Relaxed structures from a DFT study of Fe at the coincidence interface of Cu(111) with β-Si3N4(0001)

They can include metastable forms and reference structures, such as a clean host or a free molecule. Learned potentials proposed many of the starting structures, and made any amorphous part.

A slab (Cu60FeN32Si24, net moment 3.9 μB), relaxed in r2SCAN with the first 23 atoms held:
117
Lattice="7.5849 0 0 -3.7924 6.5687 0 0 0 37.65" pbc="T T F"
N 2.398 0.211 15.464
N 6.218 1.977 15.464
Si 0.215 2.674 15.516
N 0.006 4.386 15.549
N 2.779 4.402 15.464
Si -1.581 5.061 15.516
Si 1.384 5.423 15.516
Si 2.376 1.151 16.909
Si 5.415 1.488 16.909
N 1.024 2.183 16.947
N 3.798 2.197 16.91
Si 3.604 3.951 16.909
N -2.411 4.607 16.947
N 1.406 6.37 16.947
Cu 0.073 2.856 18.585
Cu -1.353 5.094 18.585
Cu 1.298 5.21 18.585
Cu 3.698 0.677 18.944
Cu 5.165 2.87 18.944
Cu 2.532 3.043 18.944
Cu 1.276 0.68 18.962
Cu 6.373 0.77 18.962
Cu 3.747 5.14 18.962
Fe 4.369 1.143 5.937
N -0.028 4.414 6.471
Si 1.516 5.529 6.633
N 2.518 0.342 6.679
N 6.103 1.983 6.736
N 2.783 4.459 6.683
Si -1.402 5.291 6.935
Si -0.086 2.802 6.978
Si 2.383 1.241 8.148
N 3.798 2.244 8.082
Si 3.569 3.999 8.062
Si 5.371 1.487 8.239
N 0.956 2.235 8.195
N -2.38 4.681 8.177
N 1.392 6.357 8.251
N 2.355 0.284 9.627
N -0.01 4.409 9.621
N 2.821 4.399 9.627
N 6.198 1.976 9.685
Si 0.179 2.696 9.709
Si -1.588 5.126 9.679
Si 1.42 5.408 9.662
Si 2.411 1.187 11.111
Si 5.376 1.502 11.134
N 1.011 2.206 11.128
N 3.802 2.202 11.094
Si 3.602 3.919 11.09
N -2.407 4.64 11.111
N 1.412 6.351 11.124
N 2.385 0.234 12.556
N 6.211 1.964 12.575
Si 0.201 2.68 12.596
N 0.001 4.392 12.573
N 2.797 4.399 12.555
Si -1.582 5.08 12.582
Si 1.395 5.414 12.584
Si 2.41 1.17 14.024
Si 5.381 1.506 14.03
N 1.012 2.188 14.033
N 3.799 2.197 14.032
Si 3.601 3.915 14.019
N -2.404 4.621 14.027
N 1.41 6.355 14.031
Cu 0.006 4.386 20.652
Cu -1.214 2.215 20.941
Cu 1.268 2.209 20.926
Cu -2.51 4.382 20.926
Cu 2.495 4.414 20.941
Cu -1.265 6.527 20.94
Cu 1.259 6.566 20.927
Cu 0.005 0.007 20.981
Cu 3.798 2.196 20.958
Cu 0.004 1.475 23.006
Cu 2.524 1.458 22.987
Cu 5.069 1.469 22.988
Cu -1.248 3.668 22.96
Cu 1.247 3.667 22.956
Cu 3.785 3.667 22.988
Cu -2.525 5.841 23.007
Cu 0.001 5.829 22.959
Cu 2.522 5.848 23.005
Cu 3.795 0.734 25.037
Cu 0 2.934 25.05
Cu 2.519 2.928 25.035
Cu 5.057 2.935 25.036
Cu 1.256 5.118 25.049
Cu 1.257 0.739 25.061
Cu 6.322 0.734 25.062
Cu -1.263 5.114 25.051
Cu 3.793 5.123 25.061
Cu -0.006 0.01 27.141
Cu 2.523 0.008 27.103
Cu 5.051 0.007 27.11
Cu -1.268 2.202 27.1
Cu 1.256 2.203 27.111
Cu 3.786 2.199 27.096
Cu -2.531 4.391 27.112
Cu -0.006 4.389 27.124
Cu 2.521 4.391 27.1
Cu 2.501 1.461 29.137
Cu 5.064 1.463 29.137
Cu 3.781 3.681 29.137
Cu -0.012 1.508 29.185
Cu -1.259 3.67 29.186
Cu 1.239 3.672 29.188
Cu -2.508 5.835 29.184
Cu -0.011 5.832 29.186
Cu 2.487 5.831 29.187
Cu 1.252 0.741 31.133
Cu 6.312 0.738 31.135
Cu 3.784 0.782 31.123
Cu 2.558 2.908 31.124
Cu 5.009 2.908 31.122
Cu 3.786 5.122 31.135
